Relaxed surfaces of ThPt3 (P63/mmc)

Miller indices refer to the conventional cell with roughly a = 5.9 Å, c = 5.0 Å. A slab's termination, or an adsorbate's site, needn't be the most stable one. Unless it was free, the lattice is the bulk crystal's, which may come from another functional.

A (0001) slab (12 Pt and 4 Th atoms), relaxed in RPBE:
16
Lattice="5.9547 0 0 -2.9773 5.1569 0 0 0 23.2201" pbc="T T F"
Pt 1.526 0.881 7.89
Pt 4.429 0.881 7.89
Th 0 3.438 7.854
Pt 2.977 3.395 7.89
Pt 0 1.668 10.336
Pt -1.532 4.323 10.336
Pt 1.532 4.323 10.336
Th 2.977 1.719 10.366
Pt 1.445 0.834 12.884
Pt 4.51 0.834 12.884
Th 0 3.438 12.854
Pt 2.977 3.488 12.884
Pt 0 1.762 15.33
Pt -1.452 4.276 15.33
Pt 1.452 4.276 15.33
Th 2.977 1.719 15.366

A (0001) slab with O added as an adsorbate (1 O, 12 Pt and 4 Th atoms), relaxed in RPBE with the first 8 atoms held:
17
Lattice="5.9547 0 0 -2.9773 5.1569 0 0 0 23.2201" pbc="T T F"
Pt 1.526 0.881 6.64
Pt 4.429 0.881 6.64
Th 0 3.438 6.604
Pt 2.977 3.395 6.64
Pt 0 1.668 9.086
Th 2.977 1.719 9.116
Pt -1.532 4.323 9.086
Pt 1.532 4.323 9.086
Pt 1.48 0.867 11.611
Th -0.011 3.445 11.564
Pt 2.967 3.441 11.611
Pt 4.591 0.787 11.707
Pt -1.535 4.324 13.946
Pt -0.129 1.72 14.048
Pt 1.423 4.408 14.048
Th 2.918 1.753 14.302
O 1.276 2.701 15.394

A (0001) slab with CO added as an adsorbate (1 C, 1 O, 12 Pt and 4 Th atoms), relaxed in RPBE with the first 8 atoms held:
18
Lattice="5.9547 0 0 -2.9773 5.1569 0 0 0 23.2201" pbc="T T F"
Pt 1.526 0.881 6.64
Pt 4.429 0.881 6.64
Th 0 3.438 6.604
Pt 2.977 3.395 6.64
Pt 0 1.668 9.086
Th 2.977 1.719 9.116
Pt -1.532 4.323 9.086
Pt 1.532 4.323 9.086
Th 0 3.421 11.561
Pt 1.472 0.828 11.656
Pt 4.483 0.828 11.656
Pt 2.978 3.531 11.721
Pt 0.001 1.637 14.049
Th 2.978 1.757 14.146
Pt -1.47 4.285 14.199
Pt 1.472 4.285 14.199
C 0.001 4.141 15.637
O 0.001 4.011 16.822

A (0001) slab with CO added as an adsorbate (1 C, 1 O, 12 Pt and 4 Th atoms), relaxed in RPBE with the first 8 atoms held:
18
Lattice="5.9547 0 0 -2.9773 5.1569 0 0 0 23.2201" pbc="T T F"
Pt 1.526 0.881 6.64
Pt 4.429 0.881 6.64
Th 0 3.438 6.604
Pt 2.977 3.395 6.64
Pt 0 1.668 9.086
Th 2.977 1.719 9.116
Pt -1.532 4.323 9.086
Pt 1.532 4.323 9.086
Pt 4.474 0.854 11.64
Th -0.019 3.448 11.558
Pt 1.412 0.823 11.703
Pt 2.971 3.522 11.704
Pt -0.135 1.844 14.051
Th 2.888 1.769 14.121
Pt 1.312 4.349 14.052
Pt -1.738 4.438 14.278
C -1.73 4.436 16.156
O -1.691 4.404 17.317

A (0001) slab with CO added as an adsorbate (1 C, 1 O, 12 Pt and 4 Th atoms), relaxed in RPBE with the first 8 atoms held:
18
Lattice="5.9547 0 0 -2.9773 5.1569 0 0 0 23.2201" pbc="T T F"
Pt 1.526 0.881 6.64
Pt 4.429 0.881 6.64
Th 0 3.438 6.604
Pt 2.977 3.395 6.64
Pt 0 1.668 9.086
Th 2.977 1.719 9.116
Pt -1.532 4.323 9.086
Pt 1.532 4.323 9.086
Th 0 3.438 11.548
Pt 1.449 0.837 11.69
Pt 4.505 0.837 11.69
Pt 2.977 3.483 11.69
Pt 0 1.729 14.181
Th 2.977 1.719 14.163
Pt -1.48 4.292 14.181
Pt 1.48 4.292 14.181
C 0 3.438 15.504
O 0 3.438 16.707
